Relaxed structures from a DFT study of interstitial C at the coincidence interface of Si-terminated CoSi2(111) with Ru(0001)

They can include metastable forms and reference structures, such as a clean host or a free molecule. Learned potentials proposed many of the starting structures, and made any amorphous part.

A slab (CCo35Ru52Si70), relaxed in r2SCAN with the first 34 atoms held:
158
Lattice="9.3964 3.255 0 -7.5171 6.51 0 0 0 34.78" pbc="T T F"
Ru 3.912 2.855 12.574
Ru 2.38 4.944 12.574
Ru 4.955 5.226 12.574
Ru -1.651 2.217 12.725
Ru 1.214 2.445 12.683
Ru 6.659 3.095 12.683
Ru -4.788 6.826 12.725
Ru 0.772 7.237 12.725
Ru 3.374 7.486 12.683
Ru -3.25 4.467 12.837
Ru -0.377 4.727 12.837
Ru -2.039 7.086 12.837
Ru 9.387 3.257 13.3
Si -0.111 2.362 14.631
Si -5.432 5.419 14.631
Si -1.889 5.427 14.641
Si -0.124 8.499 14.631
Si 3.792 1.951 14.658
Si 1.656 5.5 14.658
Si 5.798 5.575 14.658
Co 3.749 4.342 14.96
Co 1.771 1.116 15.12
Co 7.531 4.242 15.12
Co 1.944 7.668 15.12
Co -3.706 4.341 15.526
Co -0.04 4.396 15.526
Co -1.921 7.544 15.526
Si 1.897 3.27 16.08
Si 5.603 3.274 16.08
Si 9.387 3.257 16.092
Si 3.747 6.482 16.08
Si -1.857 3.215 16.226
Si -3.821 6.505 16.226
Si 0.011 6.56 16.226
Ru 1.298 0.908 6.505
Ru -3.039 2.942 6.517
Ru -0.306 3.17 6.52
Ru 2.448 3.412 6.504
Ru 5.206 3.676 6.503
Ru 7.95 3.931 6.504
Ru -4.631 5.183 6.52
Ru -1.886 5.424 6.523
Ru 0.841 5.671 6.517
Ru 3.6 5.933 6.504
Ru -3.463 7.665 6.517
Ru -0.722 7.922 6.519
Ru 2.006 8.181 6.504
Ru -1.592 2.255 8.54
Ru 1.123 2.482 8.517
Ru 3.912 2.736 8.514
Ru 6.674 2.993 8.517
Ru 9.387 3.256 8.534
Ru 2.28 5.003 8.514
Ru 5.059 5.282 8.514
Ru -4.779 6.754 8.539
Ru 0.709 7.266 8.539
Ru 3.455 7.546 8.518
Ru -3.184 4.534 8.562
Ru -0.466 4.749 8.563
Ru -2.012 6.995 8.561
Ru 2.43 3.393 10.542
Ru 5.231 3.674 10.542
Ru 3.588 5.96 10.542
Ru -3.04 2.961 10.634
Ru 0.824 5.664 10.634
Ru -3.448 7.659 10.634
Ru 1.266 0.893 10.66
Ru -0.296 3.168 10.681
Ru 7.978 3.916 10.661
Ru -4.642 5.178 10.681
Ru -1.888 5.428 10.723
Ru -0.728 7.937 10.682
Ru 2.003 8.217 10.66
Si 3.749 4.344 17.513
Si 1.849 1.097 17.564
Si 7.509 4.319 17.56
Si 1.888 7.612 17.563
Si -3.767 4.34 17.753
Si -0.006 4.347 17.753
Si -1.891 7.6 17.754
Co 1.918 3.245 18.368
Co 5.616 3.306 18.366
Co 9.384 3.258 18.357
Co 3.712 6.479 18.367
Co -1.884 3.211 18.471
Co -3.808 6.532 18.472
Co 0.029 6.54 18.475
Si 0.029 2.158 19.178
Si 3.768 2.195 19.205
Si -5.679 5.404 19.182
Si -1.888 5.428 19.214
Si 1.881 5.4 19.209
Si 5.599 5.434 19.201
Si -0.017 8.721 19.189
Si 1.882 3.256 20.706
Si 5.632 3.265 20.704
Si 9.386 3.255 20.687
Si 3.74 6.508 20.703
Si -1.889 3.258 20.758
Si -3.774 6.512 20.759
Si -0.006 6.515 20.764
Co 0 2.167 21.469
Co 3.76 2.177 21.497
Co -5.665 5.417 21.474
Co -1.89 5.428 21.504
Co 1.874 5.422 21.509
Co 5.619 5.431 21.491
Co -0.008 8.691 21.485
Si 1.871 1.083 22.231
Si -3.779 4.343 22.25
Si -0.008 4.334 22.247
Si 7.509 4.348 22.238
Si 3.753 4.341 22.26
Si -1.884 7.6 22.266
Si 1.863 7.596 22.275
Si -0.003 2.167 23.776
Si 3.767 2.177 23.795
Si -5.649 5.431 23.776
Si -1.891 5.422 23.799
Si 1.887 5.433 23.815
Si 5.625 5.434 23.791
Si -0.022 8.68 23.79
Co 1.893 1.094 24.526
Co -3.778 4.347 24.55
Co -0.003 4.336 24.541
Co 7.493 4.345 24.534
Co 3.775 4.333 24.567
Co -1.898 7.583 24.579
Co 1.872 7.613 24.597
Si -0.006 0.027 25.281
Si -1.891 3.261 25.332
Si 1.884 3.268 25.331
Si -0.014 6.506 25.331
Si 3.758 6.499 25.342
Si 5.65 3.232 25.369
Si -3.788 6.493 25.366
Si 1.895 1.137 26.813
Si -3.763 4.314 26.831
Si -0.011 4.366 26.831
Si 7.504 4.365 26.83
Si 3.832 4.296 26.873
Si -1.982 7.519 26.865
Si 1.879 7.565 26.89
Co 0.018 0.197 27.568
Co -1.906 3.263 27.63
Co 1.923 3.281 27.626
Co -0.044 6.521 27.611
Co 3.772 6.467 27.625
Co 5.745 3.159 27.695
Co -3.898 6.45 27.699
Si 0.009 2.322 28.241
Si 3.771 2.159 28.306
Si -1.916 5.422 28.288
Si 1.85 5.422 28.254
Si 5.655 5.38 28.287
Si 0.087 8.59 28.545
Si -5.714 5.291 28.564
C 1.884 8.853 28.958

A slab (CCo35Ru52Si70), relaxed in r2SCAN with the first 34 atoms held:
158
Lattice="9.3964 3.255 0 -7.5171 6.51 0 0 0 34.78" pbc="T T F"
Ru 3.912 2.855 12.574
Ru 2.38 4.944 12.574
Ru 4.955 5.226 12.574
Ru -1.651 2.217 12.725
Ru 1.214 2.445 12.683
Ru 6.659 3.095 12.683
Ru -4.788 6.826 12.725
Ru 0.772 7.237 12.725
Ru 3.374 7.486 12.683
Ru -3.25 4.467 12.837
Ru -0.377 4.727 12.837
Ru -2.039 7.086 12.837
Ru 9.387 3.257 13.3
Si -0.111 2.362 14.631
Si -5.432 5.419 14.631
Si -1.889 5.427 14.641
Si -0.124 8.499 14.631
Si 3.792 1.951 14.658
Si 1.656 5.5 14.658
Si 5.798 5.575 14.658
Co 3.749 4.342 14.96
Co 1.771 1.116 15.12
Co 7.531 4.242 15.12
Co 1.944 7.668 15.12
Co -3.706 4.341 15.526
Co -0.04 4.396 15.526
Co -1.921 7.544 15.526
Si 1.897 3.27 16.08
Si 5.603 3.274 16.08
Si 9.387 3.257 16.092
Si 3.747 6.482 16.08
Si -1.857 3.215 16.226
Si -3.821 6.505 16.226
Si 0.011 6.56 16.226
Ru 1.298 0.908 6.505
Ru -3.039 2.942 6.517
Ru -0.306 3.17 6.52
Ru 2.449 3.412 6.504
Ru 5.206 3.676 6.503
Ru 7.95 3.931 6.504
Ru -4.63 5.183 6.52
Ru -1.886 5.425 6.523
Ru 0.841 5.671 6.517
Ru 3.6 5.933 6.504
Ru -3.463 7.665 6.517
Ru -0.722 7.922 6.518
Ru 2.006 8.181 6.504
Ru -1.592 2.255 8.539
Ru 1.123 2.482 8.517
Ru 3.912 2.736 8.514
Ru 6.674 2.993 8.517
Ru 9.388 3.256 8.533
Ru 2.28 5.003 8.514
Ru 5.059 5.282 8.514
Ru -4.779 6.754 8.539
Ru 0.709 7.266 8.539
Ru 3.455 7.546 8.518
Ru -3.184 4.534 8.562
Ru -0.466 4.75 8.562
Ru -2.012 6.995 8.561
Ru 2.43 3.393 10.542
Ru 5.231 3.674 10.542
Ru 3.588 5.96 10.542
Ru -3.04 2.961 10.634
Ru 0.824 5.664 10.634
Ru -3.447 7.659 10.634
Ru 1.266 0.893 10.66
Ru -0.296 3.167 10.681
Ru 7.978 3.916 10.661
Ru -4.642 5.178 10.681
Ru -1.888 5.428 10.723
Ru -0.728 7.937 10.682
Ru 2.003 8.217 10.66
Si 3.748 4.341 17.511
Si 1.849 1.096 17.563
Si 7.507 4.318 17.564
Si 1.889 7.608 17.566
Si -3.766 4.336 17.753
Si -0.008 4.343 17.753
Si -1.895 7.596 17.753
Co 1.916 3.241 18.364
Co 5.612 3.303 18.366
Co 9.385 3.256 18.356
Co 3.716 6.474 18.366
Co -1.885 3.207 18.473
Co -3.812 6.529 18.472
Co 0.027 6.536 18.471
Si 0.027 2.155 19.178
Si 3.764 2.191 19.205
Si -5.68 5.397 19.173
Si -1.89 5.423 19.209
Si 1.879 5.396 19.197
Si 5.601 5.427 19.206
Si -0.02 8.72 19.169
Si 1.872 3.25 20.703
Si 5.623 3.261 20.703
Si 3.746 6.503 20.704
Si 1.87 9.761 20.691
Si -1.889 3.249 20.761
Si -3.768 6.512 20.76
Si -0.011 6.508 20.759
Co -0.002 2.156 21.474
Co 3.747 2.175 21.501
Co -5.653 5.418 21.466
Co -1.889 5.421 21.498
Co 1.871 5.416 21.488
Co 5.62 5.42 21.503
Co -0.014 8.688 21.459
Si -1.89 7.597 22.25
Si 1.864 7.593 22.241
Si 1.87 1.076 22.262
Si -3.777 4.335 22.253
Si -0.008 4.327 22.255
Si 3.745 4.336 22.262
Si 7.51 4.335 22.26
Si -0.008 2.17 23.78
Si 3.735 2.165 23.81
Si -5.639 5.418 23.765
Si -1.891 5.416 23.791
Si 1.864 5.426 23.787
Si 5.637 5.408 23.804
Si -0.022 8.683 23.756
Co -1.883 7.597 24.548
Co 1.862 7.621 24.546
Co 1.848 1.065 24.576
Co -3.768 4.333 24.557
Co -0.008 4.331 24.559
Co 3.736 4.339 24.563
Co 7.526 4.322 24.576
Si -1.881 3.24 25.347
Si 5.619 3.257 25.331
Si 9.385 3.254 25.345
Si -3.768 6.51 25.322
Si -0.052 6.486 25.329
Si 3.78 6.496 25.33
Si 1.865 3.24 25.365
Si 1.853 7.342 26.681
Si -3.757 4.332 26.843
Si -0.008 4.345 26.849
Si -1.894 7.586 26.839
Si 1.814 1.04 26.873
Si 3.739 4.349 26.872
Si 7.564 4.304 26.874
C -0.011 0.288 27.46
Co -1.874 3.219 27.632
Co 5.663 3.304 27.629
Co -3.796 6.546 27.614
Co 1.858 3.199 27.663
Co 0.012 6.512 27.68
Co 3.705 6.535 27.676
Si 3.794 2.202 28.237
Si -0.016 2.141 28.285
Si -1.905 5.425 28.255
Si 1.871 5.372 28.334
Si 5.592 5.47 28.255
Si -5.348 5.35 28.504
Co 1.866 8.376 28.508
Si -0.313 8.597 28.507
